Relaxed structures from a DFT study of W on Hf's site in a stack of orthorhombic Hf0.5Zr0.5O2 between W(001) electrodes

They can include metastable forms and reference structures, such as a clean host or a free molecule. Learned potentials proposed many of the starting structures, and made any amorphous part.

A periodic cell (Hf30O120W78Zr30), relaxed in r2SCAN:
258
Lattice="11.3919 0 0 0.3881 11.6729 0 0.2704 -0.4301 26.0584" pbc="T T T"
W 10.187 6.93 0.044
W 10.844 2.405 0.093
W 3.961 3.302 0.085
W 8.285 4.211 0.067
W 9.449 11.43 0.062
W 8.655 2.002 1.44
W 9.795 9.159 1.442
W 2.786 10.032 1.45
W 7.218 10.953 1.435
W 11.237 0.183 1.468
W 4.201 1.098 1.546
W 1.684 2.895 1.466
W 6.13 3.79 1.477
W 10.537 4.703 1.452
W 3.579 5.541 1.516
W 7.973 6.496 1.474
W 0.981 7.398 1.473
W 5.42 8.308 1.507
W 6.457 1.544 3.046
W 2.033 0.63 3.1
W 10.871 2.455 3.1
W 3.896 3.342 3.122
W 8.321 4.252 3.118
W 1.333 5.125 3.078
W 5.777 6.046 3.097
W 10.171 6.939 3.11
W 3.195 7.808 3.088
W 7.605 8.72 3.106
W 0.611 9.613 3.126
W 4.992 10.5 3.057
W 9.43 11.404 3.102
W 7.206 10.954 4.549
W 11.243 0.195 4.633
W 4.232 1.077 4.585
W 8.664 2.001 4.587
W 1.672 2.874 4.603
W 6.107 3.814 4.627
W 10.508 4.712 4.643
W 3.556 5.591 4.645
W 0.993 7.387 4.634
W 9.814 9.176 4.631
W 2.8 10.057 4.621
W 7.963 6.513 4.677
W 5.404 8.273 4.651
W 6.44 1.532 6.119
W 10.845 2.477 6.216
W 3.875 3.334 6.204
W 8.307 4.245 6.247
W 1.314 5.064 6.214
W 3.203 7.812 6.247
W 4.981 10.499 6.181
W 9.402 11.422 6.207
W 2.044 0.628 6.277
W 5.76 6.057 6.282
W 10.217 6.98 6.274
W 7.632 8.781 6.305
W 0.639 9.641 6.303
W 7.13 11.043 7.544
W 4.282 1.182 7.582
W 11.033 0.335 7.721
W 8.602 2.04 7.737
W 1.612 2.835 7.66
W 6.129 3.737 7.714
W 1.137 7.216 7.686
W 9.904 9.264 7.741
W 2.929 10.027 7.741
W 10.368 4.861 7.847
W 3.51 5.449 7.781
W 5.403 8.235 7.802
W 8.062 6.47 7.874
O 7.175 2.692 9.141
O 4.84 4.509 9.151
O 9.801 1.004 9.328
O 2.125 6.129 9.357
O 7.125 11.239 9.466
O 4.398 1.237 9.57
O 0.825 2.371 9.597
O 11.087 4.692 9.732
Hf 5.831 6.117 9.712
O 9.623 9.756 9.674
O 3.181 10.435 9.687
Hf 2.356 0.795 9.768
Hf 7.608 9.212 9.816
Hf 10.176 2.822 10.38
Hf 1.752 4.181 10.365
Hf 4.332 8.934 10.423
Hf 6.253 1.45 10.504
Hf 8.887 6.24 10.52
Hf 0.989 7.43 10.533
Hf 11.013 11.078 10.509
O 1.181 -0.114 11.39
O 2.491 2.244 11.407
O 8.276 2.212 11.439
O 10.616 6.906 11.439
O 4.891 7.042 11.416
O 11.769 9.245 11.371
O 6.174 9.313 11.383
O 9.316 4.476 11.514
O 3.514 4.573 11.486
O 2.649 8.111 11.538
O 7.144 5.81 11.599
O 8.376 8.086 11.563
O 6.964 0.04 11.784
O 10.484 1.175 11.803
O 5.946 3.273 11.767
O 0.304 3.467 11.913
O 1.403 5.839 11.883
O 4.757 1.088 12.095
O 3.956 10.254 12.158
O 9.776 10.567 12.169
Zr 0.945 1.615 12.724
Zr 4.099 2.926 12.661
Zr 7.637 3.892 12.653
Zr 3.348 6.251 12.662
Zr 6.537 7.598 12.699
Zr 10.123 8.661 12.742
Zr 2.071 9.918 12.708
Zr 8.588 0.653 12.822
Zr 11.006 5.194 12.843
Zr 5.742 11.007 12.864
O 1.039 -0.114 13.971
O 2.616 2.039 14.013
O 9.483 4.4 14.046
O 3.482 4.592 14.022
O 5.027 6.73 13.974
O 10.389 6.904 13.968
O 0.527 9.042 13.969
O 5.911 9.194 14.022
O 7.932 2.284 14.056
O 7.497 11.397 14.179
O 7.801 7.556 14.349
O 7.017 4.959 14.413
O 2.567 7.273 14.4
O 11.559 2.585 14.497
O 5.284 2.877 14.547
O 9.792 0.57 14.59
O 0.809 5.205 14.555
O 9.512 9.521 14.591
O 3.156 9.857 14.635
O 4.653 0.173 14.711
Hf 2.723 0.182 15.335
Hf 9.679 2.553 15.326
Hf 1.892 3.604 15.31
Hf 5.164 4.861 15.307
Hf 8.74 5.967 15.265
Hf 0.695 7.233 15.28
Hf 4.264 8.294 15.294
Hf 7.588 9.576 15.321
Hf 11.215 10.63 15.266
Hf 6.327 1.327 15.368
O 10.301 6.692 16.451
O 2.474 1.877 16.563
O 7.869 2.05 16.603
O 9.354 4.236 16.562
O 3.384 4.37 16.565
O 4.89 6.557 16.579
O 11.835 8.888 16.607
O 5.803 9.039 16.553
O 7.33 11.2 16.632
O 1.313 11.377 16.559
O 0.709 3.629 17.03
O 7.594 5.984 17.023
O 1.352 6.297 17.046
O 8.245 8.57 17.011
O 10.059 10.657 16.976
O 5.21 1.333 17.128
O 10.313 1.636 17.074
O 5.837 3.951 17.077
O 3.135 8.316 17.058
O 3.727 10.963 17.137
Zr 8.627 0.48 17.846
Zr 10.995 5.162 17.752
Zr 10.086 8.67 17.821
Zr 0.8 1.564 17.869
Zr 4.108 2.853 17.902
Zr 7.697 3.943 17.878
Zr 3.204 6.317 17.875
Zr 6.532 7.527 17.865
Zr 2.053 9.843 17.915
Zr 5.622 10.983 17.862
O 10.421 6.946 18.951
O 7.042 -0.168 19.122
O 1.164 -0.07 19.133
O 2.563 2.174 19.125
O 9.52 4.448 19.121
O 3.542 4.649 19.109
O 5.952 9.323 19.126
O 7.986 2.299 19.193
O 5.072 6.85 19.244
O 0.552 9.141 19.357
O 9.441 9.782 19.414
O 9.8 0.587 19.523
O 0.854 5.239 19.522
O 4.651 0.313 19.628
O 11.508 2.599 19.581
O 7.056 4.974 19.631
O 2.641 7.295 19.643
O 7.846 7.655 19.553
O 3.339 9.825 19.634
O 5.286 2.903 19.693
Hf 0.672 7.191 20.225
Hf 8.838 6.07 20.321
Hf 7.604 9.668 20.266
Hf 6.435 1.333 20.442
Hf 9.648 2.551 20.427
Hf 1.783 3.632 20.368
Hf 5.141 4.998 20.375
Hf 2.816 0.056 20.46
Hf 4.35 8.345 20.618
Hf 11.116 10.734 20.577
O 10.41 6.697 21.427
O 7.539 11.186 21.612
O 2.526 1.822 21.664
O 9.448 4.322 21.727
O 3.278 4.427 21.652
O 6.17 8.917 21.722
O 1.45 11.204 21.697
O 7.931 2.205 21.791
O 10.284 1.039 21.89
O 4.845 6.512 21.881
O 10.362 9.564 21.927
O 0.556 3.428 22.039
O 5.782 3.898 22.031
O 7.663 6.256 22.012
O 1.322 6.421 21.985
O 5.249 1.196 22.125
O 4.09 10.793 22.117
O 3.107 8.275 22.275
Zr 4.149 2.79 22.576
Zr 7.596 4.308 22.739
Zr 0.769 1.345 22.765
Zr 11.173 5.319 22.788
Zr 6.011 10.969 22.993
Zr 3.052 6.29 23.052
Zr 6.403 7.418 23.35
Zr 8.873 1.228 23.521
Zr 2.839 9.872 23.628
Zr 10.179 8.931 23.943
O 6.941 0.657 24.039
O 1.499 5.066 24.015
O 8.033 8.462 23.98
O 0.909 9.219 24.027
O 1.917 0.288 24.105
O 6.589 5.442 24.147
O 10.356 6.635 24.11
O 5.185 9.378 24.126
O 9.763 11.008 24.111
O 10.846 1.898 24.222
O 8.501 3.265 24.221
O 3.799 3.386 24.349
W 6.419 0.816 25.915
W 1.743 5.021 25.932
W 5.144 10.216 25.934
W 2.406 0.085 26.037
W 5.98 5.828 25.977
W 3.619 7.137 25.992
W 7.828 8.265 26.045
W 0.917 9.202 26.052
